Relaxed point defects in Al2NiMn (P-3m1)

Each is one defect in a periodic cell, named by the atoms that it adds and removes. Nearby atoms may have rearranged, and its site needn't be the most stable one. Unless it was free, the lattice is the bulk crystal's, which may come from another functional.

One Mn vacancy (Al36Mn17Ni18, net moment 3.6 μB), relaxed in r2SCAN:
71
Lattice="6.1466 -3.5487 -7.5249 0 7.0975 -7.5249 6.1466 3.5487 7.5249" pbc="T T T"
Al 6.147 3.72 -12.607
Mn 6.147 1.205 -10.788
Mn 4.212 4.797 -10.816
Mn 8.082 4.797 -10.816
Al 6.147 3.535 -9.663
Ni 6.147 -1.183 -9.213
Ni 4.089 2.36 -9.234
Ni 8.204 2.36 -9.234
Ni 2.039 5.91 -9.234
Ni 6.147 5.915 -9.227
Ni 10.254 5.91 -9.234
Al 6.147 1.152 -8.194
Al 4.071 4.716 -8.201
Al 8.222 4.716 -8.201
Al 4.1 2.328 -6.804
Al 8.193 2.328 -6.804
Al 2.017 5.936 -6.804
Al 6.147 5.915 -6.83
Al 10.276 5.936 -6.804
Al 6.147 -1.183 -6.702
Ni 6.147 1.226 -5.793
Ni 4.096 4.73 -5.781
Ni 8.198 4.73 -5.781
Al 2.05 3.549 -5.261
Al 10.243 3.549 -5.261
Al 6.147 3.563 -5.295
Al 4.11 7.09 -5.295
Al 8.183 7.09 -5.295
Al 4.246 -0.085 -5.082
Al 8.047 -0.085 -5.082
Mn 4.114 2.366 -4.225
Mn 8.179 2.366 -4.225
Mn 2.057 5.928 -4.225
Mn 6.147 5.915 -4.224
Mn 10.236 5.928 -4.225
Mn 6.147 1.051 -3.291
Mn 2.068 1.172 -3.264
Mn 10.225 1.172 -3.264
Mn 4.093 4.729 -3.273
Mn 8.2 4.729 -3.273
Mn 6.147 8.286 -3.273
Al 6.147 3.519 -2.276
Al 4.072 7.112 -2.276
Al 8.221 7.112 -2.276
Al 2.044 3.546 -2.23
Al 10.249 3.546 -2.23
Al 4.086 0.007 -2.138
Al 8.208 0.007 -2.138
Ni 4.097 2.376 -1.709
Ni 8.196 2.376 -1.709
Ni 6.147 5.915 -1.719
Al 2.022 1.198 -0.669
Al 6.147 1.214 -0.676
Al 10.271 1.198 -0.669
Al 4.107 4.737 -0.68
Al 8.186 4.737 -0.68
Al 6.147 8.269 -0.68
Al 4.063 2.383 0.721
Al 8.23 2.383 0.721
Al 6.147 5.915 0.73
Ni 2.086 1.162 1.732
Ni 6.147 1.185 1.744
Ni 10.207 1.162 1.732
Ni 4.069 4.715 1.768
Ni 8.224 4.715 1.768
Ni 6.147 8.313 1.768
Al 6.147 3.548 2.264
Mn 4.09 2.352 3.3
Mn 8.203 2.352 3.3
Mn 6.147 5.915 3.329
Al 6.147 3.554 5.295
